Relaxed surfaces of NiBi3 (Im-3)

Miller indices refer to the conventional cell with roughly a = 9.5 Å. A slab's termination, or an adsorbate's site, needn't be the most stable one. Unless it was free, the lattice is the bulk crystal's, which may come from another functional.

A (100) slab (36 Bi and 12 Ni atoms), relaxed in r2SCAN+rVV10 with the first 16 atoms held:
48
Lattice="9.5315 0 0 0 9.5315 0 0 0 27.2163" pbc="T T F"
Bi 1.62 4.766 11.996
Bi 7.911 4.766 11.996
Bi 0 1.541 12.075
Bi 0 7.991 12.075
Ni 2.383 2.383 12.838
Ni 7.149 2.383 12.838
Ni 2.383 7.149 12.838
Ni 7.149 7.149 12.838
Bi 4.766 3.225 13.6
Bi 4.766 6.307 13.6
Bi 3.145 0 13.68
Bi 6.386 0 13.68
Bi 1.541 3.145 15.221
Bi 7.991 3.145 15.221
Bi 1.541 6.386 15.221
Bi 7.991 6.386 15.221
Bi 3.193 0 7.255
Bi 6.339 0 7.255
Bi 4.766 3.238 7.529
Bi 4.766 6.293 7.529
Ni 2.459 2.335 8.258
Ni 7.073 2.335 8.258
Ni 2.459 7.197 8.258
Ni 7.073 7.197 8.258
Bi 0 1.546 8.803
Bi 1.609 4.766 8.828
Bi 7.922 4.766 8.828
Bi 0 7.986 8.803
Bi 3.242 1.571 10.541
Bi 6.289 1.571 10.541
Bi 3.242 7.96 10.541
Bi 6.289 7.96 10.541
Bi 3.174 0 16.849
Bi 6.358 0 16.849
Bi 4.766 3.24 16.849
Bi 4.766 6.292 16.849
Ni 2.388 2.414 17.547
Ni 7.143 2.414 17.547
Ni 2.388 7.117 17.547
Ni 7.143 7.117 17.547
Bi 0 1.523 18.14
Bi 0 8.009 18.14
Bi 1.577 4.766 18.631
Bi 7.955 4.766 18.631
Bi 3.207 1.584 19.891
Bi 6.325 1.584 19.891
Bi 3.207 7.947 19.891
Bi 6.325 7.947 19.891

A (100) slab (36 Bi and 12 Ni atoms), relaxed in r2SCAN+rVV10:
48
Lattice="9.5315 0 0 0 9.5315 0 0 0 28.7573" pbc="T T F"
Bi 1.516 7.302 7.32
Bi 8.016 7.302 7.32
Bi 3.108 0.056 8.637
Bi 6.423 0.056 8.637
Bi 4.766 3.287 9.128
Bi 4.766 6.33 9.085
Ni 2.443 2.349 9.768
Ni 7.089 2.349 9.768
Ni 2.4 7.225 9.78
Ni 7.132 7.225 9.78
Bi 0 1.562 10.225
Bi 1.6 4.779 10.233
Bi 7.931 4.779 10.233
Bi 0 8.019 10.516
Bi 3.247 1.612 12.079
Bi 6.285 1.612 12.079
Bi 3.237 8.015 12.072
Bi 6.295 8.015 12.072
Bi 1.611 4.768 13.39
Bi 7.92 4.768 13.39
Bi 0 1.561 13.551
Bi 0 8.014 13.718
Ni 2.383 2.383 14.379
Ni 7.149 2.383 14.379
Ni 2.383 7.149 14.379
Ni 7.149 7.149 14.379
Bi 4.766 6.283 15.04
Bi 4.766 3.205 15.206
Bi 3.154 9.529 15.368
Bi 6.377 9.529 15.368
Bi 1.519 3.154 16.678
Bi 8.012 3.154 16.678
Bi 1.529 6.282 16.686
Bi 8.003 6.282 16.686
Bi 4.766 6.278 18.241
Bi 4.766 3.204 18.532
Bi 3.166 9.519 18.525
Bi 6.366 9.519 18.525
Ni 2.323 2.417 18.99
Ni 7.209 2.417 18.99
Ni 2.366 7.072 18.978
Ni 7.165 7.072 18.978
Bi 0 1.479 19.629
Bi 0 7.967 19.672
Bi 1.658 4.709 20.12
Bi 7.874 4.709 20.12
Bi 3.25 6.995 21.437
Bi 6.282 6.995 21.437

A (110) slab (24 Bi and 8 Ni atoms), relaxed in r2SCAN+rVV10 with the first 11 atoms held:
32
Lattice="8.2545 0 0 -2.7515 7.7824 0 0 0 26.85" pbc="T T F"
Ni 4.127 0 11.746
Ni -1.376 3.891 11.746
Bi 0.046 1.952 12.835
Bi 3.678 7.089 12.835
Bi 0.046 5.804 12.88
Bi 3.678 1.349 13.97
Bi 5.457 3.865 13.97
Ni 1.376 1.946 15.116
Bi 1.825 4.546 15.059
Ni 4.127 5.837 15.116
Bi -1.825 7.127 15.172
Bi 2.539 0.096 7.301
Bi 6.259 5.356 7.301
Bi 7.268 0.698 8.111
Ni 1.261 1.923 8.597
Ni 4.11 5.952 8.597
Bi 3.353 3.466 8.694
Bi -0.079 3.984 9.431
Bi 1.72 6.529 9.431
Bi 5.405 2.015 10.506
Bi 1.814 0.632 10.695
Bi 5.512 5.862 10.695
Bi 5.566 0.047 16.17
Bi 7.313 2.519 16.17
Bi -0.035 5.861 17.472
Bi 2.555 2.043 17.555
Bi 4.429 4.693 17.555
Ni 4.169 0.066 18.302
Ni 6.83 3.83 18.302
Bi 5.337 2.063 19.396
Bi 0.721 3.4 19.66
Bi 2.538 5.969 19.66

A (310) slab (48 Bi and 16 Ni atoms), relaxed in r2SCAN+rVV10 with the first 22 atoms held:
64
Lattice="9.5315 0 0 -4.7658 15.0706 0 0 0 26.6069" pbc="T T F"
Bi 1.62 4.476 11.289
Bi 7.911 4.476 11.289
Bi 0 14.613 11.269
Bi 4.766 9.56 11.359
Ni 2.383 0 12.309
Ni 7.149 0 12.309
Bi 0 0.457 13.349
Bi 4.766 5.511 13.258
Bi -1.62 10.595 13.329
Bi 1.62 10.595 13.329
Bi 3.225 2.019 13.786
Bi 6.307 2.019 13.786
Ni 2.383 4.521 13.816
Ni 7.149 4.521 13.816
Bi -1.541 7.023 13.846
Bi 1.541 7.023 13.846
Bi 4.766 8.585 14.283
Bi -1.62 13.518 14.303
Bi 1.62 13.518 14.303
Bi 0 3.531 14.373
Ni -2.383 9.042 15.323
Ni 2.383 9.042 15.323
Bi 0 2.494 7.172
Bi 3.202 7.481 7.328
Bi 6.33 7.481 7.328
Bi 3.219 3.955 7.879
Bi 6.313 3.955 7.879
Bi -3.228 14.089 7.857
Bi 3.228 14.089 7.857
Ni 2.294 1.524 8.001
Ni 7.237 1.524 8.001
Bi 0 5.522 8.119
Bi -3.184 10.443 8.33
Bi 3.184 10.443 8.33
Bi 4.766 0.94 8.467
Ni 2.388 5.976 9.335
Ni 7.144 5.976 9.335
Bi 0 11.609 9.995
Bi 4.766 6.532 10.265
Bi 1.551 1.535 10.398
Bi 7.981 1.535 10.398
Bi -1.533 8.037 10.75
Bi 1.533 8.037 10.75
Ni -2.363 10.536 10.813
Ni 2.363 10.536 10.813
Bi -3.2 13.043 10.822
Bi 3.2 13.043 10.822
Bi 3.165 4.878 16.332
Bi 6.367 4.878 16.332
Bi 4.766 14.595 16.403
Bi 0 9.477 16.514
Bi -3.255 11.103 16.672
Bi 3.255 11.103 16.672
Ni -2.358 13.5 16.699
Ni 2.358 13.5 16.699
Bi 3.238 0.873 16.814
Bi 6.293 0.873 16.814
Bi 0 2.627 17.352
Bi 0 12.511 17.433
Bi 3.19 7.784 17.461
Bi 6.342 7.784 17.461
Ni 2.494 3.006 17.908
Ni 7.037 3.006 17.908
Bi 4.766 3.221 18.947

A (301) slab (48 Bi and 16 Ni atoms), relaxed in r2SCAN+rVV10 with the first 24 atoms held:
64
Lattice="9.5315 0 0 4.7658 15.0706 0 0 0 28.0186" pbc="T T F"
Bi 9.532 6.586 11.746
Bi 4.766 11.589 11.806
Ni 7.149 10.549 12.264
Ni 11.914 10.549 12.264
Bi 9.532 9.51 12.721
Bi 4.766 14.513 12.781
Bi 3.225 5.998 13.258
Bi 6.307 5.998 13.258
Bi 1.62 2.527 13.725
Bi 7.911 2.527 13.725
Ni 2.383 0 13.771
Ni 7.149 0 13.771
Bi 7.911 12.544 13.816
Bi 11.152 12.544 13.816
Bi 3.225 9.072 14.283
Bi 6.307 9.072 14.283
Bi 4.766 0.558 14.76
Bi 9.532 5.561 14.821
Ni 2.383 4.521 15.278
Ni 7.149 4.521 15.278
Bi 4.766 3.481 15.735
Bi 9.532 8.485 15.795
Bi 6.307 15.041 16.272
Bi 12.756 15.041 16.272
Bi 1.562 2.921 7.449
Bi 7.97 2.921 7.449
Bi 7.963 5.941 8.319
Bi 11.1 5.941 8.319
Bi 4.766 2.262 9.263
Ni 2.28 1.511 9.486
Ni 7.252 1.511 9.486
Bi 9.532 0.259 9.592
Bi 4.766 5.238 9.95
Bi 7.979 11.976 10.234
Bi 11.084 11.976 10.234
Bi 3.201 8.584 10.621
Bi 6.331 8.584 10.621
Bi 1.559 3.561 10.793
Bi 7.973 3.561 10.793
Ni 2.403 6.03 10.815
Ni 7.129 6.03 10.815
Bi 7.971 14.949 11.264
Bi 11.092 14.949 11.264
Ni 7.086 8.987 16.699
Ni 11.977 8.987 16.699
Bi 7.91 11.476 16.842
Bi 11.153 11.476 16.842
Bi 3.158 6.441 16.999
Bi 6.374 6.441 16.999
Bi 1.519 2.988 17.166
Bi 8.013 2.988 17.166
Bi 4.766 9.55 17.687
Bi 9.532 14.449 17.806
Ni 7.066 13.559 18.158
Ni 11.997 13.559 18.158
Bi 4.766 12.51 18.631
Bi 4.766 2.38 18.851
Ni 2.322 2.774 19.554
Ni 7.209 2.774 19.554
Bi 3.191 5.194 19.862
Bi 6.341 5.194 19.862
Bi 1.722 0.205 20.075
Bi 7.809 0.205 20.075
Bi 9.532 2.881 20.563

A (100) slab (72 Bi and 24 Ni atoms), relaxed in r2SCAN+rVV10:
96
Lattice="9.5315 0 0 0 19.063 0 0 0 28.7573" pbc="T T F"
Bi 1.559 3.132 7.375
Bi 7.972 3.132 7.375
Bi 1.554 6.289 7.355
Bi 7.977 6.289 7.355
Bi 3.185 9.551 8.657
Bi 6.346 9.551 8.657
Bi 3.196 19.006 8.707
Bi 6.336 19.006 8.707
Bi 4.766 12.729 8.968
Bi 4.766 3.218 9.098
Bi 4.766 15.82 9.12
Bi 4.766 6.247 9.161
Ni 2.376 2.32 9.731
Ni 7.155 2.32 9.731
Ni 2.368 7.168 9.685
Ni 7.164 7.168 9.685
Ni 2.467 11.857 9.741
Ni 7.065 11.857 9.741
Ni 2.467 16.725 9.818
Ni 7.065 16.725 9.818
Bi 0 11.114 10.224
Bi 1.613 14.285 10.23
Bi 7.918 14.285 10.23
Bi 0 17.461 10.293
Bi 1.584 4.745 10.39
Bi 7.947 4.745 10.39
Bi 0 8.048 10.405
Bi 0 1.46 10.451
Bi 3.227 7.931 12.011
Bi 6.304 7.931 12.011
Bi 3.244 11.068 12.021
Bi 6.287 11.068 12.021
Bi 3.23 1.61 12.072
Bi 6.302 1.61 12.072
Bi 3.248 17.548 12.091
Bi 6.284 17.548 12.091
Bi 1.617 14.301 13.359
Bi 7.914 14.301 13.359
Bi 0 11.111 13.505
Bi 1.588 4.753 13.552
Bi 7.943 4.753 13.552
Bi 0 8.011 13.636
Bi 0 17.488 13.57
Bi 0 1.514 13.697
Ni 2.375 11.92 14.336
Ni 7.156 11.92 14.336
Ni 2.39 2.378 14.422
Ni 7.141 2.378 14.422
Ni 2.383 7.149 14.379
Ni 7.149 7.149 14.379
Ni 2.383 16.68 14.379
Ni 7.149 16.68 14.379
Bi 4.766 6.287 15.121
Bi 4.766 12.784 15.061
Bi 3.178 9.544 15.205
Bi 6.354 9.544 15.205
Bi 4.766 15.872 15.187
Bi 4.766 3.186 15.252
Bi 3.149 19.059 15.398
Bi 6.383 19.059 15.398
Bi 1.521 3.229 16.737
Bi 8.01 3.229 16.737
Bi 1.538 6.367 16.746
Bi 7.993 6.367 16.746
Bi 1.536 12.687 16.685
Bi 7.996 12.687 16.685
Bi 1.518 15.813 16.667
Bi 8.013 15.813 16.667
Bi 4.766 12.837 18.306
Bi 4.766 6.249 18.352
Bi 3.182 9.553 18.367
Bi 6.35 9.553 18.367
Bi 3.152 0.012 18.527
Bi 6.379 0.012 18.527
Bi 4.766 3.184 18.534
Bi 4.766 15.899 18.465
Ni 2.299 16.635 18.939
Ni 7.233 16.635 18.939
Ni 2.299 2.44 19.016
Ni 7.233 2.44 19.016
Ni 2.389 11.978 19.026
Ni 7.142 11.978 19.026
Ni 2.398 7.129 19.072
Ni 7.134 7.129 19.072
Bi 0 8.05 19.596
Bi 0 17.54 19.637
Bi 0 11.08 19.66
Bi 0 1.568 19.789
Bi 1.57 14.354 20.05
Bi 7.962 14.354 20.05
Bi 1.58 4.746 20.101
Bi 7.951 4.746 20.101
Bi 3.211 8.008 21.403
Bi 6.32 8.008 21.403
Bi 3.207 11.165 21.383
Bi 6.325 11.165 21.383
